Relaxed structures from a DFT study of the reaction O-H* + (O)2AlMe* → (O)3Al* + CH4 (later ligand exchange; following O-H* + AlMe3 → O-AlMe2* + CH4 and then O-H* + O-AlMe2* → (O)2AlMe* + CH4; the grafted Al is bonded to one Al, two O and one OH of the surface) on hydroxylated α-Al2O3(0001), with 15.3 bridging OH per nm²

They can include metastable forms and reference structures, such as a clean host or a free molecule. Learned potentials proposed many of the starting structures, and made any amorphous part.

A slab (Al50H18O84), relaxed in r2SCAN+rVV10 with the first 35 atoms held:
152
Lattice="12.5758 0 0 -6.2879 10.891 0 0 0 22.5" pbc="T T F"
Al 0.001 0 6
Al 8.085 1.556 6
Al 3.594 3.112 6
Al -0.897 4.668 6
Al 7.187 6.224 6
Al 2.696 7.78 6
Al -1.796 9.335 6
O 11.002 0.59 6.137
O 1.299 1.069 6.137
O 3.871 1.453 6.137
O 6.511 2.146 6.137
O 9.383 2.625 6.137
O -0.621 3.009 6.137
O 2.019 3.702 6.137
O 4.892 4.181 6.137
O 7.464 4.565 6.137
O -2.472 5.258 6.137
O 0.401 5.737 6.137
O 2.972 6.121 6.137
O 5.612 6.814 6.137
O -4.091 7.293 6.137
O -1.519 7.677 6.137
O 1.121 8.369 6.137
O 3.994 8.848 6.137
O 6.565 9.233 6.137
O -3.37 9.925 6.137
O -0.498 10.404 6.137
O 2.074 10.788 6.137
Al 5.39 1.038 7.002
Al 0.899 2.594 7.002
Al 8.984 4.149 7.002
Al 4.492 5.705 7.002
Al 0.001 7.261 7.002
Al -4.49 8.817 7.002
Al 3.594 10.373 7.002
Al 2.696 0.522 7.283
Al 10.783 2.079 7.282
Al 6.285 3.633 7.282
Al 1.797 5.187 7.287
Al -2.697 6.739 7.277
Al 5.39 8.296 7.279
Al 0.902 9.852 7.277
O 4.283 0.059 8.29
O 6.79 0.552 8.286
O 9.602 0.933 8.275
O -0.21 1.628 8.288
O 2.3 2.117 8.288
O 5.106 2.481 8.281
O 7.867 3.173 8.28
O 10.385 3.671 8.278
O 0.613 4.052 8.296
O 3.371 4.728 8.283
O 5.885 5.222 8.274
O 8.691 5.6 8.274
O -1.119 6.294 8.273
O 1.397 6.79 8.268
O 4.207 7.156 8.271
O 6.969 7.848 8.277
O -3.095 8.333 8.277
O -0.289 8.717 8.278
O 2.483 9.402 8.278
O 5.001 9.9 8.278
O -4.77 10.27 8.278
Al 0.013 0.006 9.148
Al 8.092 1.557 9.142
Al -1.806 9.323 9.149
Al 3.595 3.114 9.166
Al -0.903 4.684 9.168
Al 7.175 6.219 9.153
Al 2.701 7.766 9.154
Al 5.395 1.031 9.61
Al 0.902 2.609 9.634
Al 8.967 4.147 9.608
Al 4.474 5.7 9.626
Al 0.002 7.269 9.582
Al -4.496 8.809 9.601
Al 3.61 10.376 9.594
O 8.375 0.136 10.448
O 1.306 8.277 10.445
O 3.817 8.754 10.448
O 11.199 0.481 10.464
O 1.131 0.954 10.48
O 3.88 1.649 10.47
O 6.694 2.024 10.474
O 9.204 2.514 10.461
O -0.619 3.237 10.494
O 2.189 3.578 10.519
O 4.699 4.056 10.456
O 7.45 4.785 10.459
O -2.316 5.133 10.454
O 0.198 5.703 10.486
O 2.97 6.347 10.461
O 5.794 6.707 10.45
O 8.272 7.189 10.462
O -1.521 7.886 10.466
O 6.578 9.457 10.47
O -3.178 9.803 10.457
O -0.663 10.27 10.506
Al 0.957 9.858 11.315
Al 2.734 0.494 11.377
Al 10.785 2.049 11.399
Al 6.279 3.646 11.4
Al -2.768 6.726 11.414
Al 5.389 8.304 11.379
Al 1.831 5.182 11.525
Al 0.003 0.015 11.715
Al 8.071 1.591 11.704
Al 3.596 3.098 11.747
Al -1.011 4.642 11.741
Al 7.124 6.242 11.733
Al 2.733 7.827 11.728
Al -1.78 9.256 11.718
O 4.262 7.357 12.524
H 4.915 0.409 12.627
O 6.889 0.431 12.606
O 9.584 1.07 12.574
O -0.394 1.525 12.637
O 2.468 1.941 12.613
O 5.139 2.743 12.624
O 7.66 3.088 12.615
O 10.502 3.48 12.634
O 3.189 4.591 12.637
O 5.985 5.122 12.572
O 8.624 5.764 12.588
O -1.517 6.199 12.608
O 6.7 7.75 12.649
O -2.947 8.227 12.623
O 2.273 9.385 12.576
O 5.14 9.807 12.575
H 3.003 10.029 12.609
O -4.739 10.373 12.603
O -2.182 10.776 12.634
H 0.357 2.138 12.691
H 8.394 3.721 12.688
O 0.466 4.716 12.727
H 3.926 5.212 12.729
O 1.751 6.777 12.682
O -0.246 8.638 12.663
H -3.699 8.829 12.662
Al 0.106 6.572 12.836
H 7.333 8.459 12.763
H 5.575 1.952 12.943
H 7.325 0.152 13.418
H 6.233 4.786 13.436
H 8.861 6.122 13.445
H 9.735 1.396 13.462
H 2.821 1.768 13.489
H -1.622 3.281 13.459
H 4.421 7.417 13.462
H -0.114 9.083 13.507
H 5.383 9.541 13.462
H -4.617 10.757 13.475

A slab (Al50H18O84), relaxed in r2SCAN+rVV10 with the first 35 atoms held:
152
Lattice="12.5758 0 0 -6.2879 10.891 0 0 0 22.5" pbc="T T F"
Al 0.001 0 6
Al 8.085 1.556 6
Al 3.594 3.112 6
Al -0.897 4.668 6
Al 7.187 6.224 6
Al 2.696 7.78 6
Al -1.796 9.335 6
O 11.002 0.59 6.137
O 1.299 1.069 6.137
O 3.871 1.453 6.137
O 6.511 2.146 6.137
O 9.383 2.625 6.137
O -0.621 3.009 6.137
O 2.019 3.702 6.137
O 4.892 4.181 6.137
O 7.464 4.565 6.137
O -2.472 5.258 6.137
O 0.401 5.737 6.137
O 2.972 6.121 6.137
O 5.612 6.814 6.137
O -4.091 7.293 6.137
O -1.519 7.677 6.137
O 1.121 8.369 6.137
O 3.994 8.848 6.137
O 6.565 9.233 6.137
O -3.37 9.925 6.137
O -0.498 10.404 6.137
O 2.074 10.788 6.137
Al 5.39 1.038 7.002
Al 0.899 2.594 7.002
Al 8.984 4.149 7.002
Al 4.492 5.705 7.002
Al 0.001 7.261 7.002
Al -4.49 8.817 7.002
Al 3.594 10.373 7.002
Al 2.696 0.518 7.28
Al 10.779 2.071 7.279
Al 6.289 3.632 7.281
Al 1.8 5.189 7.28
Al -2.697 6.746 7.282
Al 5.391 8.297 7.283
Al 0.898 9.854 7.281
O 4.274 0.069 8.276
O 6.789 0.561 8.272
O 9.599 0.934 8.277
O -0.217 1.62 8.282
O 2.294 2.117 8.278
O 5.106 2.491 8.276
O 7.871 3.177 8.279
O 10.382 3.673 8.282
O 0.612 4.043 8.279
O 3.374 4.733 8.283
O 5.894 5.226 8.278
O 8.701 5.599 8.283
O -1.116 6.29 8.278
O 1.398 6.781 8.282
O 4.207 7.152 8.283
O 6.973 7.844 8.281
O -3.088 8.338 8.28
O -0.284 8.71 8.279
O 2.479 9.398 8.281
O 4.992 9.893 8.275
O -4.773 10.268 8.276
Al 8.083 1.553 9.148
Al 3.597 3.11 9.149
Al -0.895 4.675 9.126
Al 7.189 6.226 9.162
Al 2.696 7.777 9.166
Al -1.794 9.339 9.159
Al 6.292 10.88 9.151
Al 5.383 1.041 9.608
Al 0.893 2.582 9.605
Al 8.974 4.151 9.608
Al 4.496 5.709 9.617
Al 0.001 7.269 9.61
Al -4.485 8.815 9.619
Al 3.589 10.361 9.608
O 8.356 0.123 10.449
O -0.688 10.307 10.449
O 11.184 0.467 10.463
O 1.107 0.963 10.465
O 3.864 1.686 10.458
O 6.69 2.035 10.463
O 9.189 2.519 10.469
O -0.641 3.215 10.462
O 2.186 3.583 10.468
O 4.706 4.075 10.462
O 7.469 4.776 10.473
O -2.294 5.156 10.483
O 0.214 5.627 10.465
O 2.965 6.343 10.476
O 5.81 6.692 10.467
O 8.308 7.186 10.472
O -1.511 7.893 10.476
O 1.304 8.26 10.472
O 3.817 8.735 10.461
O 6.569 9.458 10.46
O -3.181 9.82 10.464
Al 2.697 0.525 11.389
Al 10.756 2.036 11.368
Al 6.291 3.628 11.392
Al 1.829 5.161 11.367
Al -2.682 6.779 11.431
Al 5.41 8.291 11.39
Al 0.901 9.861 11.391
Al 12.558 0.023 11.727
Al 8.036 1.537 11.722
Al 3.578 3.132 11.722
Al -0.966 4.617 11.655
Al 7.196 6.232 11.742
Al -1.8 9.387 11.739
Al 2.695 7.812 11.758
O 9.597 1.087 12.547
O 4.247 7.316 12.55
H -0.072 8.044 12.498
O 4.062 0.017 12.617
O 6.899 0.435 12.58
O -0.443 1.564 12.619
O 2.415 2.025 12.584
O 5.112 2.661 12.571
O 7.649 3.047 12.649
O 10.453 3.559 12.615
O 3.159 4.652 12.598
O 6.072 5.099 12.618
O 8.734 5.897 12.646
O 6.778 7.768 12.613
O -2.934 8.26 12.587
H 7.542 8.367 12.645
O -0.264 8.977 12.61
O 2.303 9.358 12.597
O 5.15 9.783 12.608
H 3.052 9.975 12.606
O -4.767 10.452 12.568
H 4.817 0.629 12.657
H 0.322 2.162 12.666
H 8.489 3.521 12.654
O 0.534 4.378 12.691
H 3.873 5.308 12.656
O -1.295 6.189 12.698
O 1.596 6.769 12.704
H 9.152 5.08 12.921
Al 0.275 5.963 13.279
H 7.153 0.065 13.429
H -1.686 3.259 13.418
H 5.527 9.483 13.438
H 9.778 1.247 13.471
H 2.743 1.776 13.451
H 5.269 2.925 13.477
H 6.46 4.84 13.457
H 4.397 7.489 13.478
H -2.702 7.957 13.466
H -4.573 10.662 13.48

A slab (Al50H18O84), relaxed in r2SCAN+rVV10 with the first 35 atoms held:
152
Lattice="12.5758 0 0 -6.2879 10.891 0 0 0 22.5" pbc="T T F"
Al 0.001 0 6
Al 8.085 1.556 6
Al 3.594 3.112 6
Al -0.897 4.668 6
Al 7.187 6.224 6
Al 2.696 7.78 6
Al -1.796 9.335 6
O 11.002 0.59 6.137
O 1.299 1.069 6.137
O 3.871 1.453 6.137
O 6.511 2.146 6.137
O 9.383 2.625 6.137
O -0.621 3.009 6.137
O 2.019 3.702 6.137
O 4.892 4.181 6.137
O 7.464 4.565 6.137
O -2.472 5.258 6.137
O 0.401 5.737 6.137
O 2.972 6.121 6.137
O 5.612 6.814 6.137
O -4.091 7.293 6.137
O -1.519 7.677 6.137
O 1.121 8.369 6.137
O 3.994 8.848 6.137
O 6.565 9.233 6.137
O -3.37 9.925 6.137
O -0.498 10.404 6.137
O 2.074 10.788 6.137
Al 5.39 1.038 7.002
Al 0.899 2.594 7.002
Al 8.984 4.149 7.002
Al 4.492 5.705 7.002
Al 0.001 7.261 7.002
Al -4.49 8.817 7.002
Al 3.594 10.373 7.002
Al 2.695 0.521 7.283
Al 10.782 2.078 7.282
Al 6.286 3.631 7.281
Al 1.797 5.188 7.287
Al -2.698 6.74 7.277
Al 5.391 8.297 7.28
Al 0.903 9.853 7.277
O 4.281 0.06 8.291
O 6.787 0.549 8.283
O 9.603 0.933 8.273
O -0.214 1.632 8.286
O 2.297 2.123 8.284
O 5.105 2.481 8.28
O 7.866 3.169 8.278
O 10.382 3.67 8.281
O 0.609 4.061 8.303
O 3.373 4.729 8.282
O 5.886 5.222 8.272
O 8.692 5.596 8.273
O -1.119 6.295 8.28
O 1.398 6.788 8.271
O 4.209 7.155 8.272
O 6.97 7.847 8.275
O -3.093 8.334 8.278
O -0.29 8.716 8.279
O 2.486 9.397 8.277
O 5.002 9.902 8.275
O -4.767 10.271 8.276
Al 8.09 1.549 9.144
Al 7.179 6.218 9.146
Al 0.017 0.01 9.152
Al 3.594 3.112 9.158
Al -0.91 4.685 9.172
Al 2.704 7.765 9.156
Al -1.807 9.326 9.155
Al 5.383 1.025 9.615
Al 0.897 2.615 9.634
Al 8.962 4.137 9.606
Al 4.48 5.7 9.621
Al 0 7.282 9.579
Al -4.494 8.813 9.606
Al 3.618 10.37 9.594
O 8.38 0.127 10.436
O 8.281 7.175 10.447
O 1.312 8.274 10.442
O 11.195 0.48 10.467
O 1.119 0.968 10.467
O 3.867 1.661 10.469
O 6.692 2.011 10.467
O 9.19 2.511 10.47
O -0.626 3.246 10.497
O 2.185 3.599 10.513
O 4.704 4.057 10.457
O 7.441 4.769 10.453
O -2.313 5.127 10.454
O 0.189 5.738 10.52
O 2.983 6.344 10.468
O 5.797 6.701 10.452
O -1.526 7.893 10.477
O 3.834 8.75 10.453
O 6.579 9.466 10.455
O -3.177 9.807 10.463
O -0.667 10.265 10.502
Al 0.965 9.853 11.301
Al 2.708 0.503 11.403
Al 10.769 2.045 11.396
Al 6.278 3.61 11.385
Al -2.757 6.715 11.381
Al 5.43 8.316 11.387
Al 1.833 5.185 11.537
Al -0.002 0.029 11.725
Al 8.046 1.559 11.719
Al 3.577 3.115 11.728
Al 7.114 6.225 11.719
Al 2.769 7.812 11.728
Al -1.821 9.307 11.727
Al -1.019 4.627 11.759
O 8.625 5.721 12.546
O 4.309 7.342 12.536
O 6.922 0.36 12.587
O 9.581 1.056 12.567
O -0.418 1.546 12.631
O 2.43 1.991 12.596
O 5.117 2.607 12.56
O 7.639 3.063 12.634
O 10.479 3.479 12.644
O 6.004 5.081 12.604
O -1.537 6.192 12.638
O 6.79 7.769 12.613
O -3.018 8.235 12.584
H 7.584 8.331 12.63
O 2.286 9.351 12.576
O 5.162 9.796 12.601
H 3.001 10.01 12.622
O -4.754 10.439 12.565
O -2.186 10.826 12.64
H 4.836 0.572 12.664
H 0.346 2.143 12.683
H 8.392 3.678 12.666
O 3.203 4.597 12.655
O 0.464 4.721 12.723
H 3.923 5.241 12.728
O 1.762 6.775 12.677
O -0.288 8.602 12.685
Al 0.102 6.601 12.755
H 7.366 0.094 13.398
H 6.408 4.816 13.434
H 8.874 5.922 13.446
H -2.676 7.918 13.422
H 5.53 9.496 13.434
H 9.749 1.346 13.464
H 2.724 1.793 13.487
H 5.269 2.889 13.462
H -1.637 3.249 13.457
H 4.425 7.489 13.473
H 0.002 9.071 13.474
H -4.573 10.645 13.48

A slab (Al50H18O84), relaxed in r2SCAN+rVV10 with the first 35 atoms held:
152
Lattice="12.5758 0 0 -6.2879 10.891 0 0 0 22.5" pbc="T T F"
Al 0.001 0 6
Al 8.085 1.556 6
Al 3.594 3.112 6
Al -0.897 4.668 6
Al 7.187 6.224 6
Al 2.696 7.78 6
Al -1.796 9.335 6
O 11.002 0.59 6.137
O 1.299 1.069 6.137
O 3.871 1.453 6.137
O 6.511 2.146 6.137
O 9.383 2.625 6.137
O -0.621 3.009 6.137
O 2.019 3.702 6.137
O 4.892 4.181 6.137
O 7.464 4.565 6.137
O -2.472 5.258 6.137
O 0.401 5.737 6.137
O 2.972 6.121 6.137
O 5.612 6.814 6.137
O -4.091 7.293 6.137
O -1.519 7.677 6.137
O 1.121 8.369 6.137
O 3.994 8.848 6.137
O 6.565 9.233 6.137
O -3.37 9.925 6.137
O -0.498 10.404 6.137
O 2.074 10.788 6.137
Al 5.39 1.038 7.002
Al 0.899 2.594 7.002
Al 8.984 4.149 7.002
Al 4.492 5.705 7.002
Al 0.001 7.261 7.002
Al -4.49 8.817 7.002
Al 3.594 10.373 7.002
Al 2.696 0.518 7.28
Al 10.779 2.072 7.28
Al 6.289 3.631 7.281
Al 1.799 5.189 7.28
Al -2.695 6.744 7.281
Al 5.39 8.297 7.283
Al 0.898 9.855 7.282
O 4.273 0.068 8.276
O 6.789 0.563 8.273
O 9.6 0.934 8.277
O -0.215 1.617 8.28
O 2.296 2.116 8.277
O 5.106 2.491 8.275
O 7.871 3.179 8.28
O 10.384 3.673 8.28
O 0.614 4.044 8.279
O 3.372 4.734 8.284
O 5.89 5.227 8.277
O 8.702 5.6 8.282
O -1.116 6.289 8.28
O 1.397 6.783 8.284
O 4.203 7.153 8.285
O 6.973 7.842 8.281
O -3.088 8.336 8.28
O -0.286 8.71 8.28
O 2.478 9.401 8.281
O 4.993 9.891 8.275
O -4.772 10.265 8.277
Al 3.597 3.11 9.149
Al -0.893 4.672 9.13
Al 6.292 10.878 9.149
Al 8.086 1.554 9.153
Al 7.187 6.221 9.153
Al 2.691 7.783 9.167
Al -1.794 9.34 9.155
Al 5.388 1.044 9.61
Al 0.895 2.576 9.604
Al 8.973 4.148 9.61
Al 4.486 5.712 9.616
Al 0 7.269 9.614
Al -4.484 8.81 9.616
Al 3.588 10.368 9.609
O 8.361 0.136 10.45
O -0.689 10.306 10.448
O 11.19 0.463 10.464
O 1.116 0.953 10.462
O 3.867 1.684 10.459
O 6.693 2.045 10.463
O 9.199 2.522 10.466
O -0.632 3.21 10.455
O 2.186 3.578 10.467
O 4.699 4.078 10.46
O 7.461 4.79 10.463
O -2.293 5.147 10.48
O 0.207 5.632 10.473
O 2.955 6.348 10.481
O 5.8 6.702 10.464
O 8.309 7.185 10.476
O -1.514 7.882 10.483
O 1.299 8.272 10.475
O 3.811 8.739 10.461
O 6.57 9.449 10.461
O -3.179 9.806 10.467
Al 2.708 0.515 11.386
Al 10.77 2.029 11.382
Al 6.284 3.635 11.388
Al 1.819 5.155 11.359
Al -2.683 6.742 11.426
Al 5.394 8.297 11.391
Al 0.902 9.893 11.391
Al -0.005 0.009 11.722
Al 8.057 1.586 11.731
Al 3.573 3.133 11.724
Al -0.984 4.593 11.67
Al 7.165 6.246 11.722
Al -1.796 9.358 11.729
Al 2.681 7.825 11.759
O 6.908 0.477 12.578
O 9.599 1.075 12.558
O -0.413 1.533 12.623
O 2.421 2.012 12.588
O 5.107 2.667 12.569
O 7.659 3.106 12.63
O 10.508 3.494 12.612
O 3.148 4.66 12.593
O 6.037 5.117 12.605
H 3.869 5.308 12.649
O 8.7 5.766 12.578
O 4.232 7.324 12.551
O 6.772 7.767 12.63
H 0.064 8.098 12.57
O -2.913 8.217 12.625
H 7.521 8.385 12.647
O -0.26 9.001 12.621
O 2.297 9.376 12.595
O 5.152 9.781 12.603
H 3.037 10.004 12.612
O -4.753 10.426 12.563
O -2.219 10.885 12.612
H 4.831 0.596 12.654
H 0.351 2.133 12.665
H 8.408 3.724 12.657
O 0.545 4.386 12.679
O -1.327 6.162 12.728
O 1.569 6.808 12.725
Al 0.261 5.962 13.268
H 7.164 0.101 13.424
H -1.612 3.209 13.408
H 6.425 4.829 13.435
H 5.515 9.489 13.442
H 9.763 1.317 13.469
H 2.759 1.763 13.451
H 5.278 2.91 13.478
H 8.852 6.032 13.484
H 4.375 7.502 13.48
H -2.503 7.982 13.46
H -4.566 10.654 13.473
